Relaxed point defects in ZnGeSbAs (Cc)

Each is one defect in a periodic cell, named by the atoms that it adds and removes. Nearby atoms may have rearranged, and its site needn't be the most stable one. Unless it was free, the lattice is the bulk crystal's, which may come from another functional.

Sb in place of one Ge atom (As24Ge23Sb25Zn24, charge +1), relaxed in r2SCAN+rVV10:
96
Lattice="-12.5244 0 -5.7994 -0.1112 8.3082 -11.593 -0.1112 -8.3082 -11.593" pbc="T T T"
Ge -10.425 -0.947 -26.094
As -10.503 1.039 -24.653
Zn -12.685 -3 -23.191
Ge -12.441 0.936 -23.152
Ge -4.175 0.9 -23.219
Zn -8.551 1.163 -23.189
As -12.538 -1.056 -21.732
Sb -8.418 -1.008 -21.743
As -4.239 -1.046 -21.732
Sb -12.591 3.14 -21.72
As -8.408 3.118 -21.745
Ge -10.367 -5.09 -20.307
Zn -10.572 -1.151 -20.293
Zn -2.272 -1.2 -20.302
Ge -6.224 -0.942 -20.288
Zn -6.473 2.995 -20.264
Ge -10.38 3.22 -20.282
As -10.412 -3.104 -18.865
Sb -6.312 -3.135 -18.845
As -2.123 -3.127 -18.834
Sb -10.469 1.019 -18.84
As -6.293 1.039 -18.836
As -10.448 5.202 -18.834
Sb -2.176 0.881 -18.722
Zn -12.625 -7.2 -17.45
Ge -12.397 -3.174 -17.438
Ge -4.114 -3.215 -17.403
Zn -8.471 -2.99 -17.395
Ge -8.275 0.951 -17.388
Zn -12.634 1.157 -17.389
Ge -12.427 5.096 -17.386
Zn -8.485 5.311 -17.387
Zn -4.379 1.164 -17.336
Ge -4.164 5.115 -17.345
As -12.358 -5.214 -16.064
As -4.171 -5.189 -15.954
As -8.34 -1.035 -15.953
As -8.336 7.268 -15.951
Sb -8.338 -5.166 -15.95
Sb -12.517 -1.021 -15.934
Sb -4.208 -1.036 -15.926
As -12.49 3.112 -15.945
Sb -8.373 3.142 -15.932
As -4.19 3.124 -15.918
Sb -12.517 7.295 -15.938
Zn -10.483 -5.305 -14.488
Zn -2.217 -5.31 -14.502
Ge -6.143 -5.09 -14.501
Zn -6.39 -1.142 -14.494
Ge -10.312 -0.929 -14.496
Ge -1.999 -0.927 -14.49
Zn -10.539 3.002 -14.484
Zn -2.229 2.995 -14.471
Ge -6.177 3.22 -14.479
Zn -6.392 7.149 -14.487
Sb -6.276 -7.284 -13.053
As -2.079 -7.262 -13.06
Sb -10.415 -3.128 -13.054
As -6.245 -3.103 -13.062
Sb -2.092 -3.136 -13.059
As -10.382 1.049 -13.046
Sb -6.258 1.023 -13.036
As -2.075 1.044 -13.032
Sb -10.407 5.177 -13.039
As -6.233 5.204 -13.038
Sb -2.102 5.174 -13.034
Ge -8.216 -3.205 -11.596
Zn -12.543 -2.988 -11.557
Zn -4.269 -2.947 -11.644
Ge -12.358 0.947 -11.598
Ge -4.058 0.944 -11.591
Zn -8.427 1.162 -11.591
Ge -8.21 5.102 -11.591
Zn -4.271 5.313 -11.592
Sb -4.284 -5.172 -10.251
As -8.274 3.118 -10.155
As -12.433 -1.023 -10.138
Sb -8.313 -1.013 -10.143
As -4.133 -1.039 -10.147
Sb -12.462 3.137 -10.147
Sb -4.154 3.138 -10.144
Sb -1.945 -5.1 -8.694
Zn -10.472 -1.163 -8.694
Zn -2.172 -1.111 -8.708
Ge -6.111 -0.929 -8.698
Zn -6.318 2.999 -8.701
Ge -1.95 3.214 -8.706
Sb -6.207 -3.126 -7.254
Sb -10.324 1.022 -7.265
As -6.171 1.052 -7.251
Sb -2.037 1.039 -7.235
As -2.036 -2.974 -7.144
Ge -8.144 0.943 -5.796
Zn -4.211 1.167 -5.803
Sb -4.106 -0.989 -4.325
Ge -1.892 -0.947 -2.897

Zn in place of one Ge atom (As24Ge23Sb24Zn25, charge -2), relaxed in r2SCAN+rVV10:
96
Lattice="-12.5244 0 -5.7994 -0.1112 8.3082 -11.593 -0.1112 -8.3082 -11.593" pbc="T T T"
Sb -12.653 -0.991 -27.521
Ge -10.436 -0.923 -26.088
As -10.517 1.048 -24.621
Zn -12.685 -2.991 -23.189
Ge -12.535 0.906 -23.202
Ge -4.195 0.992 -23.169
Zn -8.549 1.168 -23.187
As -4.222 -1.028 -21.751
Sb -12.585 3.129 -21.771
Sb -12.572 -5.163 -21.727
As -12.53 -1.053 -21.721
Sb -8.399 -1.011 -21.735
As -8.407 3.113 -21.728
Ge -10.357 -5.098 -20.291
Zn -10.566 -1.159 -20.291
Ge -6.19 -0.936 -20.289
Zn -6.408 2.992 -20.336
Ge -10.399 3.209 -20.305
Zn -2.294 -1.105 -20.232
As -10.415 -3.106 -18.857
Sb -2.131 1.098 -18.901
Sb -6.297 -3.132 -18.835
As -2.122 -3.094 -18.848
Sb -10.46 1.02 -18.839
As -6.264 1.054 -18.842
As -10.444 5.188 -18.845
Zn -12.601 -7.1 -17.38
Ge -12.373 -3.262 -17.383
Ge -4.093 -3.207 -17.384
Zn -8.47 -3.011 -17.384
Ge -8.249 0.939 -17.399
Zn -12.633 1.137 -17.386
Zn -4.254 1.121 -17.42
Ge -12.419 5.12 -17.379
Ge -4.061 5.133 -17.394
Zn -8.466 5.305 -17.414
As -12.494 3.112 -15.954
As -4.172 3.111 -15.977
As -8.344 7.258 -15.955
As -12.504 -5.182 -15.936
Sb -8.355 -5.177 -15.917
As -4.154 -5.201 -15.946
Sb -12.526 -1.046 -15.945
As -8.343 -1.043 -15.946
Sb -4.208 -1.022 -15.916
Sb -8.354 3.134 -15.941
Zn -10.562 -5.326 -14.523
Zn -2.211 -5.312 -14.46
Ge -6.141 -5.107 -14.5
Zn -6.384 -1.166 -14.492
Ge -10.328 -0.956 -14.492
Ge -1.993 -0.974 -14.474
Zn -10.528 2.995 -14.499
Zn -2.219 2.993 -14.511
Ge -6.134 3.21 -14.509
Zn -6.39 7.163 -14.491
As -6.239 -3.116 -13.056
As -2.068 1.04 -13.052
Sb -10.402 5.179 -13.052
As -6.227 5.198 -13.055
Sb -6.27 -7.293 -13.041
As -2.075 -7.264 -13.01
Sb -10.438 -3.15 -13.035
Sb -2.09 -3.145 -12.992
As -10.385 1.04 -13.048
Sb -6.244 1.021 -13.046
Sb -2.09 5.169 -13.048
Ge -8.22 -3.229 -11.607
Zn -4.307 -3.075 -11.56
Ge -12.36 0.948 -11.582
Ge -4.042 0.926 -11.587
Zn -8.418 1.144 -11.6
Ge -8.201 5.099 -11.595
Zn -4.261 5.323 -11.598
As -4.106 -1.071 -10.155
As -8.268 3.105 -10.157
Sb -4.101 -5.188 -10.078
As -12.425 -1.026 -10.121
Sb -8.291 -1.035 -10.149
Sb -4.132 3.137 -10.147
Zn -1.906 -5.033 -8.698
Zn -10.453 -1.164 -8.698
Zn -2.162 -1.185 -8.655
Ge -6.084 -0.957 -8.697
Zn -6.304 2.999 -8.699
Ge -1.936 3.217 -8.676
Sb -10.337 1.005 -7.259
As -6.165 1.04 -7.252
Sb -2.028 1.012 -7.252
Sb -6.172 -3.15 -7.244
As -2.017 -3.12 -7.241
Zn -0.105 -2.951 -5.793
Ge -8.146 0.949 -5.796
Zn -4.197 1.151 -5.797
Sb -4.108 -1.013 -4.32
Ge -1.894 -0.922 -2.882

Ge in place of one Sb atom (As24Ge25Sb23Zn24, charge -1), relaxed in r2SCAN+rVV10:
96
Lattice="-12.5244 0 -5.7994 -0.1112 8.3082 -11.593 -0.1112 -8.3082 -11.593" pbc="T T T"
Sb -12.66 -1.016 -27.495
Ge -10.437 -0.919 -26.089
As -10.538 1.039 -24.614
Sb -6.378 1.014 -24.623
Ge -12.62 0.941 -23.286
Ge -4.178 0.942 -23.171
Zn -8.56 1.153 -23.184
As -12.558 -1.007 -21.77
Sb -12.58 3.103 -21.768
Sb -8.42 -1.022 -21.727
As -4.206 -1.041 -21.723
As -8.385 3.111 -21.741
Ge -10.377 -5.095 -20.289
Zn -10.607 -1.155 -20.301
Ge -6.204 -0.93 -20.297
Zn -6.415 2.984 -20.298
Ge -10.385 3.211 -20.313
Zn -2.279 -1.007 -20.177
As -2.132 -3.074 -18.856
As -10.454 -3.106 -18.842
Sb -6.3 -3.125 -18.837
Sb -10.453 1.023 -18.847
As -6.245 1.043 -18.833
Ge -2.154 1.008 -18.838
As -10.448 5.184 -18.841
Zn -4.167 1.164 -17.503
Ge -12.431 -3.235 -17.375
Ge -4.095 -3.207 -17.384
Zn -8.483 -2.998 -17.396
Zn -0.177 -2.984 -17.388
Ge -8.243 0.939 -17.402
Zn -12.631 1.157 -17.402
Ge -12.427 5.112 -17.378
Ge -4.087 5.087 -17.386
Zn -8.482 5.309 -17.392
Sb -4.203 -0.987 -15.969
As -4.168 3.083 -15.972
As -12.512 -5.212 -15.921
Sb -8.366 -5.17 -15.934
As -4.179 -5.195 -15.941
Sb -12.523 -1.021 -15.947
As -8.328 -1.042 -15.947
As -12.496 3.112 -15.949
Sb -8.358 3.13 -15.939
As -8.338 7.264 -15.942
Zn -10.539 -5.33 -14.488
Zn -2.222 -5.317 -14.479
Ge -6.16 -5.103 -14.486
Zn -6.357 -1.162 -14.501
Ge -2.006 -0.952 -14.511
Ge -10.316 -0.95 -14.499
Zn -10.531 2.997 -14.495
Zn -2.212 2.998 -14.508
Ge -6.14 3.214 -14.507
Zn -6.372 7.152 -14.491
As -10.389 1.039 -13.051
Sb -6.254 1.02 -13.051
As -2.068 1.039 -13.062
Sb -10.417 5.182 -13.051
As -2.079 -7.27 -13.03
Sb -10.418 -3.142 -13.04
As -6.216 -3.113 -13.041
Sb -2.099 -3.134 -13.037
As -6.226 5.195 -13.044
Sb -2.095 5.168 -13.043
Zn -0.113 -7.16 -11.577
Ge -8.208 -3.217 -11.599
Zn -4.258 -3.02 -11.573
Ge -12.368 0.939 -11.592
Ge -4.049 0.938 -11.603
Zn -8.424 1.154 -11.598
Ge -8.215 5.098 -11.598
Zn -4.26 5.322 -11.59
As -12.434 -1.049 -10.151
Sb -4.111 -5.188 -10.109
Sb -8.305 -1.022 -10.141
As -4.119 -1.044 -10.149
Sb -12.47 3.138 -10.146
As -8.281 3.111 -10.15
Sb -4.144 3.133 -10.146
Zn -10.476 -1.166 -8.69
Zn -2.162 -1.187 -8.684
Ge -6.099 -0.948 -8.69
Zn -6.315 3.003 -8.696
Ge -1.948 3.228 -8.685
Ge -1.939 -5.251 -8.599
As -2.017 -3.165 -7.269
Sb -2.042 1.01 -7.253
Sb -6.189 -3.148 -7.24
Sb -10.361 1.014 -7.246
As -6.176 1.046 -7.249
Zn -0.075 -3.01 -5.793
Ge -8.159 0.941 -5.794
Zn -4.21 1.159 -5.798
Sb -4.093 -1.02 -4.348
Ge -1.891 -0.941 -2.896
